Relaxed structures from a DFT study of an adlayer of atomic Si on Ru(10-15)

They can include metastable forms and reference structures, such as a clean host or a free molecule. Learned potentials proposed many of the starting structures, and made any amorphous part.

A slab (Ru80Si), relaxed in rev-vdW-DF2 with the first 40 atoms held:
81
Lattice="12.5651 0 0 -1.1695 10.7792 0 0 0 25" pbc="T T F"
Ru 6.883 0.747 6
Ru 6.591 3.442 6
Ru 6.299 6.136 6
Ru 6.006 8.831 6
Ru 0.308 0.034 6.134
Ru 0.016 2.728 6.134
Ru -0.276 5.423 6.134
Ru -0.569 8.118 6.134
Ru 4.544 1.856 6.803
Ru 4.252 4.551 6.803
Ru 3.96 7.246 6.803
Ru 3.667 9.941 6.803
Ru 10.535 1.143 6.937
Ru 10.242 3.838 6.937
Ru 9.95 6.533 6.937
Ru 9.657 9.227 6.937
Ru 2.498 0.271 7.607
Ru 2.205 2.966 7.607
Ru 1.913 5.661 7.607
Ru 1.621 8.355 7.607
Ru 8.196 2.252 7.741
Ru 7.903 4.947 7.741
Ru 7.611 7.642 7.741
Ru 7.318 10.337 7.741
Ru 0.159 1.381 8.411
Ru -0.134 4.075 8.411
Ru -0.426 6.77 8.411
Ru -0.718 9.465 8.411
Ru 6.149 0.667 8.544
Ru 5.857 3.362 8.544
Ru 5.564 6.057 8.544
Ru 5.272 8.752 8.544
Ru 10.385 2.49 9.214
Ru 10.092 5.185 9.214
Ru 9.8 7.88 9.214
Ru 9.508 10.574 9.214
Ru 3.81 1.777 9.348
Ru 3.518 4.471 9.348
Ru 3.225 7.166 9.348
Ru 2.933 9.861 9.348
Ru 8.334 0.904 10.009
Ru 8.032 3.611 9.996
Ru 7.762 6.295 10.007
Ru 7.45 8.975 9.996
Ru 1.767 0.191 10.124
Ru 1.474 2.886 10.122
Ru 1.182 5.583 10.112
Ru 0.892 8.274 10.112
Ru 6.01 2.01 10.807
Ru 5.705 4.715 10.802
Ru 5.414 7.399 10.804
Ru 5.132 10.108 10.807
Ru 11.683 3.987 10.944
Ru 11.383 6.688 10.937
Ru 11.096 9.39 10.944
Ru 11.973 1.299 10.953
Ru 3.929 0.429 11.648
Ru 3.34 5.816 11.647
Ru 9.635 2.465 11.689
Ru 3.635 3.116 11.655
Ru 9.333 5.106 11.734
Ru 9.041 7.794 11.734
Ru 3.05 8.512 11.652
Ru 8.77 10.437 11.689
Ru 1.564 1.534 12.344
Ru 1.298 4.236 12.327
Ru 0.985 6.924 12.323
Ru 0.714 9.609 12.328
Ru 7.243 3.533 12.475
Ru 6.973 6.211 12.473
Ru 6.661 8.885 12.475
Ru 7.579 0.824 12.571
Ru 11.867 2.651 13.123
Ru 11.6 5.356 13.088
Ru 11.308 8.036 13.089
Ru 10.99 10.735 13.123
Ru 5.321 1.946 13.237
Ru 5.018 4.637 13.234
Ru 4.728 7.328 13.236
Ru 4.443 10.021 13.236
Si 9.95 1.079 13.648

A slab (Ru80Si), relaxed in rev-vdW-DF2 with the first 40 atoms held:
81
Lattice="12.5651 0 0 -1.1695 10.7792 0 0 0 25" pbc="T T F"
Ru 6.883 0.747 6
Ru 6.591 3.442 6
Ru 6.299 6.136 6
Ru 6.006 8.831 6
Ru 0.308 0.034 6.134
Ru 0.016 2.728 6.134
Ru -0.276 5.423 6.134
Ru -0.569 8.118 6.134
Ru 4.544 1.856 6.803
Ru 4.252 4.551 6.803
Ru 3.96 7.246 6.803
Ru 3.667 9.941 6.803
Ru 10.535 1.143 6.937
Ru 10.242 3.838 6.937
Ru 9.95 6.533 6.937
Ru 9.657 9.227 6.937
Ru 2.498 0.271 7.607
Ru 2.205 2.966 7.607
Ru 1.913 5.661 7.607
Ru 1.621 8.355 7.607
Ru 8.196 2.252 7.741
Ru 7.903 4.947 7.741
Ru 7.611 7.642 7.741
Ru 7.318 10.337 7.741
Ru 0.159 1.381 8.411
Ru -0.134 4.075 8.411
Ru -0.426 6.77 8.411
Ru -0.718 9.465 8.411
Ru 6.149 0.667 8.544
Ru 5.857 3.362 8.544
Ru 5.564 6.057 8.544
Ru 5.272 8.752 8.544
Ru 10.385 2.49 9.214
Ru 10.092 5.185 9.214
Ru 9.8 7.88 9.214
Ru 9.508 10.574 9.214
Ru 3.81 1.777 9.348
Ru 3.518 4.471 9.348
Ru 3.225 7.166 9.348
Ru 2.933 9.861 9.348
Ru 8.342 0.904 10.024
Ru 8.059 3.6 10.007
Ru 7.761 6.295 10.011
Ru 7.474 8.993 10.008
Ru 1.758 0.191 10.121
Ru 1.477 2.887 10.125
Ru 1.185 5.581 10.119
Ru 0.892 8.275 10.125
Ru 5.992 2.025 10.806
Ru 5.71 4.706 10.795
Ru 5.418 7.409 10.795
Ru 5.118 10.087 10.806
Ru 11.97 1.296 10.934
Ru 11.672 3.99 10.936
Ru 11.381 6.691 10.936
Ru 11.089 9.387 10.937
Ru 3.974 0.431 11.528
Ru 3.628 3.128 11.637
Ru 3.343 5.816 11.646
Ru 3.044 8.501 11.637
Ru 9.622 2.412 11.75
Ru 9.334 5.101 11.745
Ru 9.04 7.795 11.748
Ru 8.745 10.491 11.759
Ru 1.28 4.234 12.33
Ru 0.99 6.918 12.33
Ru 1.58 1.564 12.393
Ru 0.707 9.59 12.391
Ru 7.521 0.816 12.494
Ru 7.271 3.52 12.471
Ru 6.958 6.21 12.473
Ru 6.688 8.902 12.471
Ru 11.887 2.655 13.081
Ru 11.597 5.35 13.081
Ru 11.303 8.04 13.083
Ru 10.951 10.732 13.09
Ru 5.026 4.633 13.226
Ru 4.732 7.332 13.226
Ru 5.273 1.943 13.268
Ru 4.399 10.013 13.268
Si 3.301 0.355 13.804

A slab (Ru80Si4), relaxed in rev-vdW-DF2 with the first 40 atoms held:
84
Lattice="12.5651 0 0 -1.1695 10.7792 0 0 0 25" pbc="T T F"
Ru 6.883 0.747 6
Ru 6.591 3.442 6
Ru 6.299 6.136 6
Ru 6.006 8.831 6
Ru 0.308 0.034 6.134
Ru 0.016 2.728 6.134
Ru -0.276 5.423 6.134
Ru -0.569 8.118 6.134
Ru 4.544 1.856 6.803
Ru 4.252 4.551 6.803
Ru 3.96 7.246 6.803
Ru 3.667 9.941 6.803
Ru 10.535 1.143 6.937
Ru 10.242 3.838 6.937
Ru 9.95 6.533 6.937
Ru 9.657 9.227 6.937
Ru 2.498 0.271 7.607
Ru 2.205 2.966 7.607
Ru 1.913 5.661 7.607
Ru 1.621 8.355 7.607
Ru 8.196 2.252 7.741
Ru 7.903 4.947 7.741
Ru 7.611 7.642 7.741
Ru 7.318 10.337 7.741
Ru 0.159 1.381 8.411
Ru -0.134 4.075 8.411
Ru -0.426 6.77 8.411
Ru -0.718 9.465 8.411
Ru 6.149 0.667 8.544
Ru 5.857 3.362 8.544
Ru 5.564 6.057 8.544
Ru 5.272 8.752 8.544
Ru 10.385 2.49 9.214
Ru 10.092 5.185 9.214
Ru 9.8 7.88 9.214
Ru 9.508 10.574 9.214
Ru 3.81 1.777 9.348
Ru 3.518 4.471 9.348
Ru 3.225 7.166 9.348
Ru 2.933 9.861 9.348
Ru 8.334 0.903 10.008
Ru 8.008 3.594 10.004
Ru 7.749 6.293 10.008
Ru 7.423 8.984 10.004
Ru 1.465 2.884 10.14
Ru 0.88 8.274 10.14
Ru 1.77 0.193 10.153
Ru 1.185 5.583 10.153
Ru 5.998 1.993 10.823
Ru 5.7 4.729 10.823
Ru 5.413 7.383 10.823
Ru 5.116 10.119 10.823
Ru 11.97 1.302 10.961
Ru 11.681 3.991 10.955
Ru 11.385 6.691 10.961
Ru 11.096 9.381 10.955
Ru 3.675 3.123 11.544
Ru 3.09 8.513 11.544
Ru 3.914 0.426 11.627
Ru 3.329 5.816 11.627
Ru 9.621 2.45 11.692
Ru 9.336 5.057 11.695
Ru 9.036 7.839 11.692
Ru 8.752 10.447 11.695
Ru 1.555 1.507 12.426
Ru 1.3 4.248 12.41
Ru 0.971 6.896 12.426
Ru 0.715 9.638 12.41
Ru 7.198 3.508 12.511
Ru 6.613 8.898 12.511
Ru 7.586 0.823 12.572
Ru 7.001 6.213 12.572
Ru 11.832 2.644 13.147
Ru 11.564 5.344 13.131
Ru 11.247 8.034 13.147
Ru 10.979 10.734 13.131
Ru 5.26 1.925 13.277
Ru 4.962 4.633 13.275
Ru 4.675 7.314 13.277
Ru 4.377 10.023 13.275
Si 9.937 1.081 13.667
Si 9.352 6.471 13.667
Si 3.013 3.031 13.829
Si 2.428 8.421 13.829

A slab (Ru80Si4), relaxed in rev-vdW-DF2 with the first 40 atoms held:
84
Lattice="12.5651 0 0 -1.1695 10.7792 0 0 0 25" pbc="T T F"
Ru 6.883 0.747 6
Ru 6.591 3.442 6
Ru 6.299 6.136 6
Ru 6.006 8.831 6
Ru 0.308 0.034 6.134
Ru 0.016 2.728 6.134
Ru -0.276 5.423 6.134
Ru -0.569 8.118 6.134
Ru 4.544 1.856 6.803
Ru 4.252 4.551 6.803
Ru 3.96 7.246 6.803
Ru 3.667 9.941 6.803
Ru 10.535 1.143 6.937
Ru 10.242 3.838 6.937
Ru 9.95 6.533 6.937
Ru 9.657 9.227 6.937
Ru 2.498 0.271 7.607
Ru 2.205 2.966 7.607
Ru 1.913 5.661 7.607
Ru 1.621 8.355 7.607
Ru 8.196 2.252 7.741
Ru 7.903 4.947 7.741
Ru 7.611 7.642 7.741
Ru 7.318 10.337 7.741
Ru 0.159 1.381 8.411
Ru -0.134 4.075 8.411
Ru -0.426 6.77 8.411
Ru -0.718 9.465 8.411
Ru 6.149 0.667 8.544
Ru 5.857 3.362 8.544
Ru 5.564 6.057 8.544
Ru 5.272 8.752 8.544
Ru 10.385 2.49 9.214
Ru 10.092 5.185 9.214
Ru 9.8 7.88 9.214
Ru 9.508 10.574 9.214
Ru 3.81 1.777 9.348
Ru 3.518 4.471 9.348
Ru 3.225 7.166 9.348
Ru 2.933 9.861 9.348
Ru 8.318 0.912 9.999
Ru 8.008 3.595 9.983
Ru 7.735 6.282 10.001
Ru 7.421 8.986 10.015
Ru 1.767 0.193 10.147
Ru 1.475 2.885 10.133
Ru 1.185 5.581 10.143
Ru 0.877 8.275 10.142
Ru 6.006 2.009 10.818
Ru 5.713 4.716 10.818
Ru 5.425 7.392 10.834
Ru 5.126 10.114 10.834
Ru 11.978 1.288 10.965
Ru 11.689 3.997 10.953
Ru 11.391 6.704 10.972
Ru 11.101 9.376 10.979
Ru 3.097 8.517 11.54
Ru 3.919 0.431 11.643
Ru 3.335 5.81 11.644
Ru 9.623 2.458 11.675
Ru 3.627 3.115 11.666
Ru 9.342 5.048 11.675
Ru 9.044 7.788 11.655
Ru 8.751 10.505 11.655
Ru 1.552 1.54 12.367
Ru 1.305 4.226 12.351
Ru 0.986 6.881 12.429
Ru 0.697 9.656 12.428
Ru 7.236 3.513 12.491
Ru 7.587 0.84 12.585
Ru 7.005 6.198 12.585
Ru 6.67 8.905 12.615
Ru 11.863 2.652 13.129
Ru 11.569 5.337 13.131
Ru 5.299 1.937 13.241
Ru 5.004 4.632 13.238
Ru 11.186 8.027 13.197
Ru 10.934 10.735 13.173
Ru 4.675 7.318 13.287
Ru 4.38 10.023 13.287
Si 9.9 1.188 13.695
Si 9.338 6.351 13.692
Si 8.977 9.163 13.719
Si 2.416 8.431 13.814

A slab (Ru80Si4), relaxed in rev-vdW-DF2 with the first 40 atoms held:
84
Lattice="12.5651 0 0 -1.1695 10.7792 0 0 0 25" pbc="T T F"
Ru 6.883 0.747 6
Ru 6.591 3.442 6
Ru 6.299 6.136 6
Ru 6.006 8.831 6
Ru 0.308 0.034 6.134
Ru 0.016 2.728 6.134
Ru -0.276 5.423 6.134
Ru -0.569 8.118 6.134
Ru 4.544 1.856 6.803
Ru 4.252 4.551 6.803
Ru 3.96 7.246 6.803
Ru 3.667 9.941 6.803
Ru 10.535 1.143 6.937
Ru 10.242 3.838 6.937
Ru 9.95 6.533 6.937
Ru 9.657 9.227 6.937
Ru 2.498 0.271 7.607
Ru 2.205 2.966 7.607
Ru 1.913 5.661 7.607
Ru 1.621 8.355 7.607
Ru 8.196 2.252 7.741
Ru 7.903 4.947 7.741
Ru 7.611 7.642 7.741
Ru 7.318 10.337 7.741
Ru 0.159 1.381 8.411
Ru -0.134 4.075 8.411
Ru -0.426 6.77 8.411
Ru -0.718 9.465 8.411
Ru 6.149 0.667 8.544
Ru 5.857 3.362 8.544
Ru 5.564 6.057 8.544
Ru 5.272 8.752 8.544
Ru 10.385 2.49 9.214
Ru 10.092 5.185 9.214
Ru 9.8 7.88 9.214
Ru 9.508 10.574 9.214
Ru 3.81 1.777 9.348
Ru 3.518 4.471 9.348
Ru 3.225 7.166 9.348
Ru 2.933 9.861 9.348
Ru 8.308 0.891 10.011
Ru 8.015 3.595 10.003
Ru 7.727 6.303 10
Ru 7.429 8.986 9.981
Ru 1.757 0.192 10.136
Ru 1.475 2.887 10.147
Ru 1.18 5.582 10.141
Ru 0.89 8.273 10.139
Ru 6.007 2.021 10.835
Ru 5.72 4.712 10.823
Ru 5.422 7.406 10.819
Ru 5.122 10.093 10.828
Ru 11.977 1.301 10.968
Ru 11.682 3.991 10.974
Ru 11.395 6.684 10.966
Ru 11.101 9.39 10.961
Ru 3.969 0.436 11.54
Ru 3.629 3.135 11.649
Ru 9.629 2.401 11.655
Ru 9.336 5.111 11.652
Ru 3.341 5.81 11.656
Ru 9.039 7.85 11.677
Ru 3.039 8.494 11.651
Ru 8.756 10.441 11.674
Ru 1.561 1.564 12.425
Ru 1.269 4.229 12.368
Ru 0.972 6.928 12.367
Ru 0.731 9.591 12.406
Ru 6.668 8.899 12.489
Ru 7.551 0.811 12.611
Ru 7.293 3.526 12.592
Ru 6.99 6.224 12.588
Ru 11.279 8.037 13.134
Ru 10.949 10.73 13.15
Ru 11.809 2.645 13.173
Ru 5.012 4.634 13.247
Ru 11.515 5.342 13.17
Ru 4.711 7.328 13.242
Ru 5.258 1.941 13.291
Ru 4.376 10.012 13.278
Si 9.907 0.967 13.691
Si 9.573 3.768 13.724
Si 9.311 6.569 13.689
Si 3.299 0.379 13.82

A slab (Ru80Si4), relaxed in rev-vdW-DF2 with the first 40 atoms held:
84
Lattice="12.5651 0 0 -1.1695 10.7792 0 0 0 25" pbc="T T F"
Ru 6.883 0.747 6
Ru 6.591 3.442 6
Ru 6.299 6.136 6
Ru 6.006 8.831 6
Ru 0.308 0.034 6.134
Ru 0.016 2.728 6.134
Ru -0.276 5.423 6.134
Ru -0.569 8.118 6.134
Ru 4.544 1.856 6.803
Ru 4.252 4.551 6.803
Ru 3.96 7.246 6.803
Ru 3.667 9.941 6.803
Ru 10.535 1.143 6.937
Ru 10.242 3.838 6.937
Ru 9.95 6.533 6.937
Ru 9.657 9.227 6.937
Ru 2.498 0.271 7.607
Ru 2.205 2.966 7.607
Ru 1.913 5.661 7.607
Ru 1.621 8.355 7.607
Ru 8.196 2.252 7.741
Ru 7.903 4.947 7.741
Ru 7.611 7.642 7.741
Ru 7.318 10.337 7.741
Ru 0.159 1.381 8.411
Ru -0.134 4.075 8.411
Ru -0.426 6.77 8.411
Ru -0.718 9.465 8.411
Ru 6.149 0.667 8.544
Ru 5.857 3.362 8.544
Ru 5.564 6.057 8.544
Ru 5.272 8.752 8.544
Ru 10.385 2.49 9.214
Ru 10.092 5.185 9.214
Ru 9.8 7.88 9.214
Ru 9.508 10.574 9.214
Ru 3.81 1.777 9.348
Ru 3.518 4.471 9.348
Ru 3.225 7.166 9.348
Ru 2.933 9.861 9.348
Ru 8.322 0.919 9.993
Ru 8.027 3.582 10.005
Ru 7.73 6.282 10.013
Ru 7.439 8.998 10.004
Ru 1.767 0.19 10.147
Ru 1.469 2.888 10.137
Ru 1.174 5.578 10.146
Ru 0.892 8.278 10.153
Ru 5.991 2.009 10.823
Ru 5.705 4.71 10.832
Ru 5.423 7.411 10.835
Ru 5.13 10.1 10.808
Ru 11.971 1.297 10.948
Ru 11.675 4.006 10.946
Ru 11.386 6.687 10.964
Ru 11.096 9.376 10.962
Ru 3.674 3.127 11.556
Ru 3.388 5.825 11.553
Ru 3.049 8.52 11.647
Ru 3.916 0.407 11.65
Ru 9.617 2.407 11.75
Ru 9.343 5.048 11.684
Ru 9.044 7.8 11.659
Ru 8.75 10.55 11.684
Ru 1.583 1.524 12.402
Ru 1.278 4.218 12.443
Ru 0.976 6.948 12.428
Ru 0.673 9.616 12.373
Ru 7.549 0.841 12.484
Ru 7.245 3.48 12.506
Ru 6.981 6.213 12.604
Ru 6.697 8.924 12.59
Ru 11.829 2.647 13.101
Ru 11.526 5.338 13.146
Ru 10.975 10.734 13.129
Ru 11.222 8.035 13.166
Ru 4.434 10.03 13.235
Ru 5.264 1.922 13.284
Ru 4.987 4.634 13.314
Ru 4.691 7.331 13.293
Si 9.305 6.385 13.691
Si 9.007 9.243 13.692
Si 2.721 5.769 13.846
Si 3.034 3.027 13.857

A slab (Ru80Si8), relaxed in rev-vdW-DF2 with the first 40 atoms held:
88
Lattice="12.5651 0 0 -1.1695 10.7792 0 0 0 25" pbc="T T F"
Ru 6.883 0.747 6
Ru 6.591 3.442 6
Ru 6.299 6.136 6
Ru 6.006 8.831 6
Ru 0.308 0.034 6.134
Ru 0.016 2.728 6.134
Ru -0.276 5.423 6.134
Ru -0.569 8.118 6.134
Ru 4.544 1.856 6.803
Ru 4.252 4.551 6.803
Ru 3.96 7.246 6.803
Ru 3.667 9.941 6.803
Ru 10.535 1.143 6.937
Ru 10.242 3.838 6.937
Ru 9.95 6.533 6.937
Ru 9.657 9.227 6.937
Ru 2.498 0.271 7.607
Ru 2.205 2.966 7.607
Ru 1.913 5.661 7.607
Ru 1.621 8.355 7.607
Ru 8.196 2.252 7.741
Ru 7.903 4.947 7.741
Ru 7.611 7.642 7.741
Ru 7.318 10.337 7.741
Ru 0.159 1.381 8.411
Ru -0.134 4.075 8.411
Ru -0.426 6.77 8.411
Ru -0.718 9.465 8.411
Ru 6.149 0.667 8.544
Ru 5.857 3.362 8.544
Ru 5.564 6.057 8.544
Ru 5.272 8.752 8.544
Ru 10.385 2.49 9.214
Ru 10.092 5.185 9.214
Ru 9.8 7.88 9.214
Ru 9.508 10.574 9.214
Ru 3.81 1.777 9.348
Ru 3.518 4.471 9.348
Ru 3.225 7.166 9.348
Ru 2.933 9.861 9.348
Ru 8.303 0.901 9.999
Ru 8.011 3.596 9.999
Ru 7.719 6.291 9.999
Ru 7.426 8.986 9.999
Ru 1.767 0.192 10.187
Ru 1.475 2.887 10.187
Ru 1.183 5.582 10.187
Ru 0.89 8.277 10.187
Ru 6 2.014 10.851
Ru 5.708 4.709 10.851
Ru 5.416 7.404 10.851
Ru 5.123 10.099 10.851
Ru 11.973 1.298 10.969
Ru 11.681 3.993 10.969
Ru 11.388 6.688 10.969
Ru 11.096 9.383 10.969
Ru 3.976 0.432 11.565
Ru 3.683 3.127 11.565
Ru 3.391 5.822 11.565
Ru 3.099 8.516 11.565
Ru 9.619 2.407 11.65
Ru 9.327 5.102 11.65
Ru 9.034 7.797 11.65
Ru 8.742 10.491 11.65
Ru 1.554 1.532 12.518
Ru 1.261 4.226 12.517
Ru 0.969 6.921 12.517
Ru 0.676 9.616 12.518
Ru 7.589 0.823 12.605
Ru 7.296 3.518 12.605
Ru 7.003 6.212 12.605
Ru 6.712 8.907 12.605
Ru 11.768 2.64 13.191
Ru 11.476 5.335 13.191
Ru 11.184 8.03 13.191
Ru 10.891 10.724 13.191
Ru 5.281 1.936 13.35
Ru 4.696 7.325 13.35
Ru 4.404 10.02 13.35
Ru 4.988 4.63 13.35
Si 9.849 1.069 13.736
Si 9.556 3.764 13.737
Si 9.264 6.458 13.737
Si 8.972 9.153 13.737
Si 3.34 0.361 13.874
Si 3.048 3.055 13.874
Si 2.755 5.751 13.874
Si 2.463 8.447 13.873

A slab (Ru80Si8), relaxed in rev-vdW-DF2 with the first 40 atoms held:
88
Lattice="12.5651 0 0 -1.1695 10.7792 0 0 0 25" pbc="T T F"
Ru 6.883 0.747 6
Ru 6.591 3.442 6
Ru 6.299 6.136 6
Ru 6.006 8.831 6
Ru 0.308 0.034 6.134
Ru 0.016 2.728 6.134
Ru -0.276 5.423 6.134
Ru -0.569 8.118 6.134
Ru 4.544 1.856 6.803
Ru 4.252 4.551 6.803
Ru 3.96 7.246 6.803
Ru 3.667 9.941 6.803
Ru 10.535 1.143 6.937
Ru 10.242 3.838 6.937
Ru 9.95 6.533 6.937
Ru 9.657 9.227 6.937
Ru 2.498 0.271 7.607
Ru 2.205 2.966 7.607
Ru 1.913 5.661 7.607
Ru 1.621 8.355 7.607
Ru 8.196 2.252 7.741
Ru 7.903 4.947 7.741
Ru 7.611 7.642 7.741
Ru 7.318 10.337 7.741
Ru 0.159 1.381 8.411
Ru -0.134 4.075 8.411
Ru -0.426 6.77 8.411
Ru -0.718 9.465 8.411
Ru 6.149 0.667 8.544
Ru 5.857 3.362 8.544
Ru 5.564 6.057 8.544
Ru 5.272 8.752 8.544
Ru 10.385 2.49 9.214
Ru 10.092 5.185 9.214
Ru 9.8 7.88 9.214
Ru 9.508 10.574 9.214
Ru 3.81 1.777 9.348
Ru 3.518 4.471 9.348
Ru 3.225 7.166 9.348
Ru 2.933 9.861 9.348
Ru 8.309 0.902 9.983
Ru 8.009 3.595 9.993
Ru 7.718 6.288 10.004
Ru 7.42 8.989 10.002
Ru 1.774 0.193 10.175
Ru 1.468 2.888 10.169
Ru 1.18 5.581 10.181
Ru 0.883 8.274 10.17
Ru 6.003 2.009 10.836
Ru 5.69 4.712 10.841
Ru 5.42 7.403 10.848
Ru 5.103 10.103 10.82
Ru 11.972 1.304 10.978
Ru 11.683 3.997 10.977
Ru 11.388 6.69 10.978
Ru 11.098 9.372 10.979
Ru 3.92 0.424 11.647
Ru 3.681 3.122 11.561
Ru 3.384 5.819 11.57
Ru 9.04 7.8 11.645
Ru 3.087 8.521 11.571
Ru 9.621 2.404 11.657
Ru 9.332 5.098 11.66
Ru 8.741 10.496 11.66
Ru 1.552 1.51 12.448
Ru 0.672 9.643 12.446
Ru 1.267 4.221 12.507
Ru 0.97 6.922 12.504
Ru 7.63 0.792 12.56
Ru 7.316 3.55 12.585
Ru 6.991 6.206 12.613
Ru 6.676 8.919 12.611
Ru 11.779 2.639 13.201
Ru 11.478 5.333 13.204
Ru 11.178 8.031 13.2
Ru 10.915 10.727 13.186
Ru 4.967 4.644 13.337
Ru 4.694 7.327 13.328
Ru 4.383 10.011 13.301
Ru 5.287 1.931 13.365
Si 9.263 6.468 13.735
Si 8.96 9.152 13.734
Si 9.876 1.076 13.77
Si 9.582 3.753 13.76
Si 3.055 2.932 13.857
Si 2.748 5.744 13.875
Si 2.433 8.534 13.87
Si 7.449 2.14 14.579

A slab (Ru80Si10), relaxed in rev-vdW-DF2 with the first 40 atoms held:
90
Lattice="12.5651 0 0 -1.1695 10.7792 0 0 0 25" pbc="T T F"
Ru 6.883 0.747 6
Ru 6.591 3.442 6
Ru 6.299 6.136 6
Ru 6.006 8.831 6
Ru 0.308 0.034 6.134
Ru 0.016 2.728 6.134
Ru -0.276 5.423 6.134
Ru -0.569 8.118 6.134
Ru 4.544 1.856 6.803
Ru 4.252 4.551 6.803
Ru 3.96 7.246 6.803
Ru 3.667 9.941 6.803
Ru 10.535 1.143 6.937
Ru 10.242 3.838 6.937
Ru 9.95 6.533 6.937
Ru 9.657 9.227 6.937
Ru 2.498 0.271 7.607
Ru 2.205 2.966 7.607
Ru 1.913 5.661 7.607
Ru 1.621 8.355 7.607
Ru 8.196 2.252 7.741
Ru 7.903 4.947 7.741
Ru 7.611 7.642 7.741
Ru 7.318 10.337 7.741
Ru 0.159 1.381 8.411
Ru -0.134 4.075 8.411
Ru -0.426 6.77 8.411
Ru -0.718 9.465 8.411
Ru 6.149 0.667 8.544
Ru 5.857 3.362 8.544
Ru 5.564 6.057 8.544
Ru 5.272 8.752 8.544
Ru 10.385 2.49 9.214
Ru 10.092 5.185 9.214
Ru 9.8 7.88 9.214
Ru 9.508 10.574 9.214
Ru 3.81 1.777 9.348
Ru 3.518 4.471 9.348
Ru 3.225 7.166 9.348
Ru 2.933 9.861 9.348
Ru 8.305 0.901 9.993
Ru 8.017 3.594 9.998
Ru 7.72 6.293 9.998
Ru 7.426 8.987 9.985
Ru 1.768 0.199 10.181
Ru 1.473 2.89 10.185
Ru 1.181 5.578 10.187
Ru 0.893 8.271 10.182
Ru 5.984 2.016 10.839
Ru 5.713 4.71 10.847
Ru 5.399 7.397 10.837
Ru 5.118 10.1 10.854
Ru 11.973 1.296 10.967
Ru 11.686 3.998 10.968
Ru 11.387 6.691 10.969
Ru 11.094 9.382 10.97
Ru 3.971 0.434 11.575
Ru 3.683 3.126 11.569
Ru 9.329 5.106 11.647
Ru 3.389 5.821 11.569
Ru 3.095 8.514 11.575
Ru 9.623 2.4 11.658
Ru 9.026 7.802 11.652
Ru 8.737 10.491 11.653
Ru 1.56 1.54 12.504
Ru 1.25 4.223 12.524
Ru 0.975 6.914 12.506
Ru 0.726 9.622 12.483
Ru 7.621 0.868 12.578
Ru 7.292 3.513 12.609
Ru 6.997 6.215 12.606
Ru 6.742 8.87 12.571
Ru 11.763 2.645 13.203
Ru 11.473 5.33 13.195
Ru 5.278 1.965 13.349
Ru 5.005 4.631 13.342
Ru 4.699 7.296 13.349
Ru 11.155 7.994 13.274
Ru 10.874 10.759 13.268
Ru 4.401 10.02 13.456
Si 9.552 3.772 13.742
Si 8.974 9.162 13.732
Si 9.861 1.072 13.78
Si 9.243 6.439 13.757
Si 3.369 0.376 13.904
Si 3.049 3.052 13.88
Si 2.755 5.752 13.879
Si 2.495 8.44 13.903
Si 6.6 10.249 14.578
Si -0.205 9.52 14.717

A slab (Ru80Si10), relaxed in rev-vdW-DF2 with the first 40 atoms held:
90
Lattice="12.5651 0 0 -1.1695 10.7792 0 0 0 25" pbc="T T F"
Ru 6.883 0.747 6
Ru 6.591 3.442 6
Ru 6.299 6.136 6
Ru 6.006 8.831 6
Ru 0.308 0.034 6.134
Ru 0.016 2.728 6.134
Ru -0.276 5.423 6.134
Ru -0.569 8.118 6.134
Ru 4.544 1.856 6.803
Ru 4.252 4.551 6.803
Ru 3.96 7.246 6.803
Ru 3.667 9.941 6.803
Ru 10.535 1.143 6.937
Ru 10.242 3.838 6.937
Ru 9.95 6.533 6.937
Ru 9.657 9.227 6.937
Ru 2.498 0.271 7.607
Ru 2.205 2.966 7.607
Ru 1.913 5.661 7.607
Ru 1.621 8.355 7.607
Ru 8.196 2.252 7.741
Ru 7.903 4.947 7.741
Ru 7.611 7.642 7.741
Ru 7.318 10.337 7.741
Ru 0.159 1.381 8.411
Ru -0.134 4.075 8.411
Ru -0.426 6.77 8.411
Ru -0.718 9.465 8.411
Ru 6.149 0.667 8.544
Ru 5.857 3.362 8.544
Ru 5.564 6.057 8.544
Ru 5.272 8.752 8.544
Ru 10.385 2.49 9.214
Ru 10.092 5.185 9.214
Ru 9.8 7.88 9.214
Ru 9.508 10.574 9.214
Ru 3.81 1.777 9.348
Ru 3.518 4.471 9.348
Ru 3.225 7.166 9.348
Ru 2.933 9.861 9.348
Ru 8.307 0.903 9.989
Ru 8.016 3.595 9.99
Ru 7.722 6.293 9.989
Ru 7.431 8.985 9.989
Ru 1.767 0.192 10.191
Ru 1.477 2.887 10.19
Ru 1.182 5.582 10.192
Ru 0.892 8.276 10.19
Ru 5.967 2.011 10.832
Ru 5.71 4.709 10.848
Ru 5.382 7.4 10.832
Ru 5.125 10.099 10.848
Ru 11.973 1.299 10.969
Ru 11.68 3.993 10.966
Ru 11.388 6.688 10.971
Ru 11.095 9.382 10.966
Ru 3.976 0.436 11.571
Ru 3.687 3.122 11.57
Ru 3.392 5.826 11.571
Ru 3.103 8.512 11.57
Ru 9.618 2.406 11.673
Ru 9.33 5.103 11.657
Ru 9.033 7.796 11.673
Ru 8.746 10.492 11.657
Ru 1.543 1.531 12.525
Ru 1.254 4.225 12.528
Ru 0.957 6.921 12.524
Ru 0.67 9.614 12.526
Ru 7.612 0.861 12.572
Ru 7.328 3.485 12.571
Ru 7.027 6.25 12.57
Ru 6.742 8.874 12.57
Ru 11.758 2.639 13.217
Ru 11.487 5.335 13.198
Ru 11.172 8.028 13.217
Ru 10.903 10.725 13.198
Ru 5.266 1.935 13.352
Ru 5.014 4.633 13.432
Ru 4.68 7.323 13.353
Ru 4.429 10.024 13.432
Si 9.874 1.052 13.768
Si 9.575 3.785 13.767
Si 9.289 6.441 13.769
Si 8.989 9.175 13.768
Si 3.35 0.352 13.875
Si 3.055 3.067 13.875
Si 2.765 5.742 13.875
Si 2.471 8.457 13.876
Si 7.213 4.873 14.59
Si 6.626 10.259 14.589
